Relaxed structures: amorphous In37Si28Zn27Hf8 oxide

A learned potential made each cell by melting and quenching, and DFT then relaxed it at 0 K.

A cell of the glass, with its volume free (Hf3In14O60Si11Zn11), relaxed in r2SCAN+rVV10:
99
Lattice="10.7361 0 0 0 10.7361 0 0 0 10.7361" pbc="T T T"
O 8.364 1.501 0.071
O 2.548 0.024 0.191
Si 7.068 8.635 0.357
Zn 6.442 1.214 0.525
O 10.564 3.549 0.497
O 0.307 8.007 0.528
Zn 4.213 6.588 0.608
O 6.097 9.949 0.693
O 2.372 5.697 0.906
O 8.405 5.068 1.123
In 10.196 1.439 1.282
Zn 2.987 1.688 1.282
O 3.749 8.466 1.429
O 7.607 7.81 1.641
O 5.03 1.061 1.946
In 1.802 7.61 1.943
In 9.657 8.392 2.023
O 1.324 1.201 2.312
Hf 10.147 4.674 2.254
O 5.006 5.956 2.252
O 9.145 10.549 2.312
O 3.848 3.086 2.39
In 6.956 5.437 2.564
O 6.631 3.217 2.709
O 9.594 2.745 2.81
In 3.085 4.921 2.812
In 4.814 9.709 2.802
Si 5.232 2.402 2.911
O 10.62 6.633 2.898
O 0.873 9.304 2.888
O 1.172 4.144 3.162
Si 1.491 10.696 3.37
O 6.704 10.41 3.46
O 2.574 6.822 3.722
Si 8.297 10.231 3.671
O 8.795 5.051 3.822
O 3.071 10.557 3.818
O 8.768 8.739 4.067
Zn 4.625 6.722 4.2
In 8.36 2.96 4.391
O 5.234 1.991 4.495
O 5.014 8.534 4.467
O 6.677 6.26 4.641
O 4.184 4.829 4.653
Zn 8.856 6.888 4.722
O 0.829 0.522 4.781
In 1.161 2.98 4.821
Zn 0.998 6.55 4.786
O 8.437 0.648 4.913
Zn 6.353 0.552 5.147
O 2.946 2.316 5.572
O 6.871 3.687 5.605
O 10.068 2.799 5.775
O 1.3 4.892 5.91
Si 6.791 5.291 5.95
O 10.424 7.549 5.912
In 2.853 0.265 5.963
Hf 4.62 3.477 5.971
Zn 4.949 8.655 6.298
In 10.147 0.665 6.355
O 5.183 0.022 6.547
O 8.199 5.836 6.613
O 3.003 9.024 6.724
O 5.576 5.229 6.991
O 1.372 0.817 7.383
Si 1.994 5.014 7.379
Si 10.172 8.224 7.367
O 9.357 9.656 7.417
O 3.313 4.079 7.546
O 2.385 6.581 7.538
O 5.323 2.376 7.677
Zn 10.216 3.368 7.69
O 5.476 7.882 7.859
Si 2.366 8.142 7.928
Si 5.455 0.79 8.001
O 9.386 1.643 8.053
O 0.821 8.654 8.108
Si 8.515 5.895 8.224
O 9.53 7.119 8.375
O 0.952 4.452 8.508
O 6.836 0.353 8.674
O 8.965 4.431 8.715
O 4.184 0.406 8.93
Si 5.72 6.79 8.963
O 7.184 6.114 9.082
Hf 8.787 0.154 9.226
In 1.967 1.195 9.263
In 4.557 3.673 9.283
O 2.884 8.373 9.435
O 4.617 5.756 9.591
O 10.723 0.357 10.15
O 8.308 9.159 10.219
O 2.802 2.847 10.269
O 5.838 7.789 10.343
Zn 1.058 9.425 10.334
O 6.134 3.007 10.435
In 4.233 9.595 10.38
In 8.158 3.603 10.453
Zn 1.435 4.391 10.454

A cell of the glass, with its volume free (Hf3In14O59Si11Zn10), relaxed in r2SCAN+rVV10:
97
Lattice="10.7397 0 0 0 10.7397 0 0 0 10.7397" pbc="T T T"
O 1.513 4.627 0.006
In 5.841 3.955 0.196
O 3.994 6.605 0.239
O 7.105 10.573 0.242
O 9.274 3.823 0.574
O 3.784 3.928 0.626
Zn 5.324 0.408 0.793
O 3.406 0.59 1.225
O 0.624 1.712 1.191
Hf 0.208 10.444 1.231
In 8.79 5.757 1.307
O 6.038 2.18 1.491
O 6.761 5.314 1.539
Hf 2.574 5.38 1.555
O 10.471 8.414 1.63
In 5.496 7.016 1.786
O 5.232 9.181 1.888
O 0.164 5.846 1.96
O 2.141 7.485 2.045
O 7.645 7.828 1.966
In 9.669 2.564 2.154
In 7.492 9.999 2.268
O 9.3 0.356 2.438
Si 0.574 7.32 2.501
In 3.221 9.349 2.528
In 2.188 1.881 2.616
O 4.164 5.804 2.768
O 1.364 10.419 2.917
O 2.298 3.934 2.969
Si 6.483 2.304 3.078
O 7.953 3.032 3.216
O 6.523 0.722 3.606
Si 7.71 7.526 3.617
O 8.723 6.25 3.729
O 0.098 2.17 3.962
O 5.645 3.421 3.965
O 3.577 1.503 4.078
O 6.28 6.89 4.091
O 0.447 7.393 4.12
Zn 10.384 0.179 4.157
O 7.944 9.02 4.195
In 3.78 4.54 4.378
In 7.08 4.853 4.537
O 3.276 8.841 4.457
Zn 1.478 8.738 5.135
Zn 6.629 10.19 5.176
O 0.832 4.351 5.449
Si 0.497 2.765 5.467
In 10.235 6.06 5.464
Si 3.317 1.844 5.639
O 8.814 4.41 5.57
O 10.646 9.777 5.567
O 3.515 6.014 5.785
O 1.712 1.807 5.906
Zn 5.13 7.023 5.907
Zn 3.797 9.634 6.065
O 3.829 3.305 6.15
O 5.638 8.936 6.307
O 8.059 0.036 6.412
O 10.048 2.356 6.518
O 6.353 5.463 6.51
O 3.993 0.713 6.579
O 8.763 7.155 6.659
Si 8.884 3.422 6.839
Zn 2.182 5.096 6.926
O 7.499 2.573 7.043
O 0.887 6.655 7.005
O 2.291 8.918 7.038
In 9.313 9.127 6.957
Si 7.579 1.047 7.585
Zn 5.327 4.426 7.786
Si 1.389 7.926 7.906
O 6.162 0.551 8.142
O 9.111 4.355 8.126
In 7.84 6.102 8.207
Zn 4.394 1.336 8.339
O 1.288 3.905 8.301
In 5.678 9.285 8.414
O 0.028 8.651 8.462
O 4.912 7.468 8.589
O 3.607 5.263 8.651
O 7.786 9.082 8.831
O 8.568 0.897 8.887
O 4.836 3.002 9.1
O 2.232 7.397 9.207
O 6.49 5.122 9.343
Si 3.724 6.727 9.382
O 2.56 1.49 9.533
Hf 2.811 3.538 9.576
In 10.494 4.485 9.678
O 4.296 10.341 9.766
Si 8.214 10.334 9.822
O 9.338 6.369 10.038
Zn 10.205 8.058 10.239
Si 2.892 0.177 10.408
O 9.561 9.93 10.567
O 1.677 9.915 10.681

A cell of the glass, with its volume free (Hf3In14O59Si11Zn10), relaxed in r2SCAN+rVV10:
97
Lattice="10.7036 0 0 0 10.7036 0 0 0 10.7036" pbc="T T T"
O 2.844 2.035 0.042
O 5.425 3.241 0.097
Zn 6.445 5.022 0.077
O 2.421 4.803 0.398
Si 3.67 5.851 0.631
In 2.431 9.069 0.592
O 0.663 7.944 0.713
O 7.394 9.088 0.756
Si 7.893 7.564 0.979
Zn 9.772 4.01 1.129
Hf 7.113 2.423 1.18
O 3.485 7.335 1.168
O 6.676 6.542 1.318
O 9.198 1.985 1.371
Hf 3.787 3.026 1.5
In 5.792 10.21 1.517
O 9.733 10.102 1.636
O 4.347 5.027 1.915
O 5.095 1.579 2.108
O 8.991 7.488 2.204
Si 9.137 0.689 2.346
Hf 0.105 8.693 2.444
O 6.888 3.747 2.528
O 7.498 0.717 2.66
O 2.002 9.472 2.697
O 2.383 2.963 2.876
In 5.255 6.763 2.853
O 5.211 8.871 2.93
O 9.878 4.388 2.977
O 10.057 0.707 3.687
Zn 0.878 3.98 3.69
Zn 6.039 1.314 4.047
In 8.052 4.017 4.16
O 6.741 6.146 4.247
O 3.521 7.007 4.201
In 8.672 7.049 4.244
In 3.563 9.194 4.165
Zn 2.804 1.805 4.308
O 10.642 7.932 4.329
O 4.239 0.491 4.489
Si 10.241 1.389 5.139
O 0.926 2.229 5.114
O 6.468 2.932 5.109
O 1.847 4.917 5.065
O 8.281 8.895 5.132
O 9.03 2.418 5.374
Si 2.886 6.08 5.395
O 9.031 5.368 5.471
O 6.691 0.27 5.886
Zn 5.83 6.571 5.927
O 5.669 8.513 5.854
Zn 10.253 8.983 5.884
O 3.408 2.465 6.055
Zn 4.996 3.597 6.113
O 4.179 5.351 6.124
Si 7.03 9.37 6.088
O 10.276 0.204 6.249
O 2.902 9.656 6.177
In 4.404 0.594 6.635
O 2.359 7.094 6.552
In 7.581 2.114 6.886
In 1.699 3.31 6.867
Si 9.423 5.1 7.046
Si 2.338 8.551 7.241
O 0.162 4.507 7.345
O 5.64 2.393 7.61
O 0.766 8.861 7.6
O 7.686 9.066 7.57
O 8.366 4.013 7.675
O 6.117 5.775 7.652
O 9.305 6.591 7.75
Zn 4.284 5.35 8.261
O 5.405 10.396 8.327
In 10.504 0.11 8.381
O 3.315 1.058 8.465
In 7.387 7.106 8.476
O 8.647 1.287 8.568
O 0.92 1.887 8.57
O 2.611 4.203 8.587
O 3.331 8.579 8.56
Zn 9.275 3.176 9.214
Si 4.72 9.189 9.2
O 1.361 6.375 9.286
In 5.043 1.709 9.443
In 10.456 7.573 9.447
In 7.622 10.126 9.442
Si 2.112 1.242 9.529
O 5.917 8.186 9.475
O 9.546 9.417 9.478
Si 1.504 4.83 9.676
O 1.469 10.547 10.044
O 4.687 5.753 10.081
O 0.129 4.059 10.161
O 8.533 6.955 10.301
O 6.561 0.784 10.609
O 8.055 3.854 10.687
O 4.268 9.866 10.655

A cell of the glass, with its volume free (Hf3In16O63Si11Zn11), relaxed in r2SCAN+rVV10:
104
Lattice="10.9754 0 0 0 10.9754 0 0 0 10.9754" pbc="T T T"
O 5.734 2.908 0.057
O 9.628 5.434 0.248
O 10.498 8.508 0.241
O 4.287 9.099 0.238
O 3.67 1.349 0.348
Zn 10.541 1.709 0.383
Si 0.743 9.596 0.58
Si 5.073 1.83 1.11
O 8.692 2.097 1.139
O 0.747 3.18 1.097
In 8.214 4.144 1.051
In 3.044 7.46 1.079
O 0.366 0.072 1.232
O 6.183 0.623 1.227
O 6.726 8.285 1.273
O 3.091 3.985 1.392
O 1.347 5.947 1.436
O 1.704 8.869 1.633
Zn 5.63 9.765 1.676
In 10.394 6.499 1.791
Si 1.591 4.348 1.888
O 6.775 5.191 2.035
In 4.815 4.715 2.257
O 4.276 6.793 2.512
O 4.939 2.5 2.584
Zn 7.165 6.998 2.577
O 9.475 4.653 2.782
In 8.33 1.103 2.975
O 9.103 7.468 2.987
O 8.326 9.955 3.011
In 1.001 0 3.256
O 1.443 4.427 3.517
O 5.115 9.978 3.465
O 2.029 1.685 3.726
Si 9.34 8.903 3.731
O 10.928 9.201 3.723
O 10.252 1.162 3.88
O 7.867 2.966 4.127
Zn 3.742 2.4 4.171
Zn 0.565 2.746 4.247
Si 8.939 4.191 4.232
O 2.463 9.767 4.278
O 4.539 4.789 4.369
O 6.609 7.537 4.407
In 4.563 6.969 4.488
Si 3.985 10.138 4.605
O 7.556 0.51 4.947
In 6.791 9.567 4.908
Zn 1.692 5.58 5.039
O 10.242 3.789 5.187
O 4.256 0.612 5.253
O 8.405 5.319 5.261
O 8.883 8.956 5.32
O 0.053 6.787 5.451
Zn 9.676 0.403 5.621
O 2.755 7.122 5.582
In 1.035 8.65 5.581
O 4.573 9.019 5.669
In 7.222 2.129 6.093
O 3.494 2.959 6.102
Zn 7.149 6.529 6.072
O 0.262 10.547 6.284
In 4.7 4.52 6.45
O 5.223 6.515 6.536
Hf 10.15 5.395 6.567
O 1.242 4.704 6.808
In 3.686 1.232 7.126
O 9.041 1.589 7.064
O 6.534 3.706 7.137
O 6.971 9.6 7.137
Hf 3.736 8.043 7.3
Zn 8.824 8.687 7.279
O 8.65 6.711 7.382
O 2.024 8.964 7.469
O 5.819 1.094 7.691
O 9.52 3.952 8.147
O 4.459 9.904 8.149
Si 6.024 10.48 8.118
In 0.695 10.671 8.301
Si 1.447 5.194 8.36
O 2.768 6.298 8.408
Si 9.39 2.351 8.475
O 0.079 6.095 8.49
O 2.48 0.9 8.69
O 4.664 4.556 8.746
O 9.961 9.402 8.672
O 4.947 7.315 8.937
Hf 6.404 3.524 9.221
O 10.571 1.568 9.3
O 7.985 2.211 9.371
O 1.858 4.09 9.41
Si 4.102 5.947 9.358
In 9.076 5.974 9.354
O 6.453 10.33 9.668
O 8.254 7.937 9.883
O 7.298 5.008 9.985
O 1.488 9.868 10.14
In 3.47 10.603 10.071
Si 9.324 9.14 10.174
In 6.183 8.244 10.331
Zn 7.581 0.769 10.745
Zn 2.426 2.91 10.756
O 3.974 6.004 10.926
O 8.959 10.495 10.889

A cell of the glass, with its volume free (Hf3In14O60Si11Zn11), relaxed in r2SCAN+rVV10:
99
Lattice="10.7245 0 0 0 10.7245 0 0 0 10.7245" pbc="T T T"
In 6.975 2.633 0.343
O 9.076 4.392 0.329
O 0.996 4.479 0.297
In 2.49 10.055 0.27
O 10.624 1.895 0.457
In 1.896 6.407 0.532
Zn 3.837 2.47 0.767
O 0.641 9.61 1.047
O 6.142 4.252 1.2
O 6.672 8.395 1.212
Zn 4.537 8.082 1.398
Hf 10.566 3.469 1.74
In 7.873 5.416 1.659
O 4.064 9.933 1.709
O 8.821 0.126 2.047
O 3.651 6.364 2.025
O 8.59 2.729 2.082
O 9.093 7.186 2.168
O 6.511 1.276 2.346
Zn 4.955 5.05 2.33
O 0.998 6.647 2.417
Zn 0.067 10.684 2.535
O 3.516 2.067 2.594
In 8.246 8.984 2.675
Si 8.071 1.377 2.787
O 0.778 1.774 2.92
O 1.726 4.054 2.935
O 9.686 4.915 2.884
Si 10.265 6.428 3.046
O 6.626 6.02 3.231
In 4.84 0.384 3.253
Si 2.153 2.535 3.387
In 2.497 5.912 3.841
O 10.146 9.279 3.776
O 6.879 9.25 4.165
O 8.517 1.397 4.35
O 4.655 4.857 4.43
O 2.342 7.814 4.553
Si 6.114 5.619 4.727
O 10.457 6.542 4.668
O 4.13 9.816 4.892
O 5.37 1.493 4.981
O 2.532 2.504 4.961
Zn 4.419 3.111 5.394
O 9.795 3.612 5.404
Si 7.035 8.284 5.445
O 5.893 7.082 5.465
Hf 10.6 8.525 5.535
Si 9.275 2.061 5.622
O 7.11 4.711 5.6
O 8.495 7.61 5.644
Si 2.966 8.887 5.557
O 2.153 5.147 5.818
O 1.626 9.79 5.886
O 0 1.392 5.987
In 9.032 5.478 6.018
In 1.049 3.244 6.308
In 5.233 0.06 6.435
O 6.638 9.154 6.786
O 8.32 1.886 6.906
O 3.632 8.285 6.936
O 9.781 9.652 6.944
O 0.917 7.435 6.971
Si 1.547 5.976 7.1
O 4.751 3.179 7.362
O 0.268 4.991 7.437
In 0.938 0.198 7.515
Zn 6.763 2.728 7.648
Zn 5.342 7.846 7.673
O 1.982 2.127 7.85
In 8.272 10.599 7.965
O 3.939 0.043 8.135
O 6.404 0.745 8.072
O 8.463 5.731 8.086
O 5.701 6.04 8.191
O 2.622 5.999 8.331
Zn 4.198 4.855 8.52
Zn 2.583 8.036 8.6
Hf 3.826 1.939 8.73
O 10.322 2.992 8.918
Si 7.066 5.511 8.9
O 1.517 9.561 9.038
O 10.143 0.351 9.057
O 6.848 3.94 9.198
In 10.12 5.126 9.42
O 5.77 8.676 9.493
Zn 5.482 10.555 9.587
Si 9.764 1.758 9.822
O 8.339 8.984 9.77
O 8.186 1.495 9.947
Zn 1.469 2.933 9.863
O 3.496 3.687 9.919
O 0.229 6.964 10.023
In 10.436 8.981 10.023
O 7.247 6.51 10.248
O 2.589 1.318 10.392
O 5.238 1.578 10.37
Si 7.054 8.168 10.371
O 3.151 7.968 10.581

A cell of the glass, with its volume free (Hf4In14O59Si10Zn10), relaxed in r2SCAN+rVV10:
97
Lattice="10.7326 0 0 0 10.7326 0 0 0 10.7326" pbc="T T T"
O 10.059 5.558 0.146
In 5.516 0.272 0.232
O 8.957 2.685 0.154
O 1.539 0.177 0.432
In 8.502 9.223 0.351
O 4.897 9.097 0.621
O 5.989 4.094 0.713
In 10.445 1.298 0.795
O 7.951 6.567 1.098
Hf 1.457 8.943 1.261
O 10.224 9.006 1.587
In 7.443 2.692 1.676
O 2.757 4.933 1.676
O 5.897 1.348 1.923
Zn 6.443 5.456 2.012
O 8.748 0.974 2.078
Hf 9.687 5.608 2.142
O 3.085 7.738 2.103
O 0.801 6.794 2.245
O 7.362 9.546 2.226
Si 2.368 6.329 2.437
In 5.382 8.503 2.507
O 0.124 4.104 2.723
O 8.066 4.406 2.788
O 3.186 1.728 2.868
O 1.949 10.077 2.884
O 0.509 1.59 2.976
Si 8.106 10.704 3.219
O 5.702 6.647 3.254
Si 1.939 0.865 3.405
In 3.141 3.711 3.401
Zn 5.239 0.985 3.719
O 5.208 3.806 3.695
O 9.13 6.698 3.722
In 10.21 8.434 3.746
O 4.682 9.879 3.824
Si 0.132 2.985 3.872
O 2.763 5.798 3.96
O 9.207 10.068 4.201
O 7.234 0.872 4.282
O 9.514 2.899 4.724
O 1.495 3.1 4.791
Zn 4.717 6.128 4.802
O 1.198 8.276 4.829
In 2.961 9.326 4.773
O 2.021 0.575 5.022
In 8.516 4.986 4.98
Si 5.467 3.459 5.276
Zn 1.502 6.512 5.294
O 4.853 1.964 5.509
O 10.577 5.312 5.549
O 7.04 3.48 5.7
O 4.089 7.678 5.715
In 8.313 1.629 6.052
O 4.65 4.631 6.07
O 10.174 0.772 6.605
Hf 1.272 1.632 6.618
O 7.923 5.939 6.703
O 3.813 9.964 6.698
O 2.008 5.478 6.841
Si 0.5 4.832 6.945
Si 4.399 8.481 7.09
O 6.732 0.481 7.375
In 4.671 1.007 7.39
O 0.43 3.281 7.358
O 8.47 9.216 7.473
Zn 9.118 7.199 7.564
O 0.214 8.061 7.639
O 5.934 8.643 7.58
O 2.998 2.284 7.747
Zn 3.612 4.458 7.824
Zn 7.152 4.473 7.8
O 8.451 2.768 7.96
Si 7.058 9.721 8.028
In 10.356 9.969 8.099
O 10.521 5.515 8.25
O 1.381 0.407 8.259
O 3.599 7.788 8.293
O 5.394 4.042 8.688
In 1.612 6.908 8.663
In 9.863 3.793 9.33
O 2.683 5.295 9.331
O 4.048 0.126 9.408
Zn 8.087 1.47 9.367
O 7.996 5.088 9.47
Hf 2.412 1.345 9.701
O 8.826 7.681 9.664
O 7.012 9.982 9.669
O 9.524 0.075 9.95
Zn 3.739 8.801 9.9
O 6.274 1.96 9.967
Si 5.356 3.324 10.15
O 1.854 8.284 10.227
O 0.928 2.753 10.289
Si 8.62 6.242 10.362
O 3.819 2.764 10.456
Zn 2.276 4.164 10.729
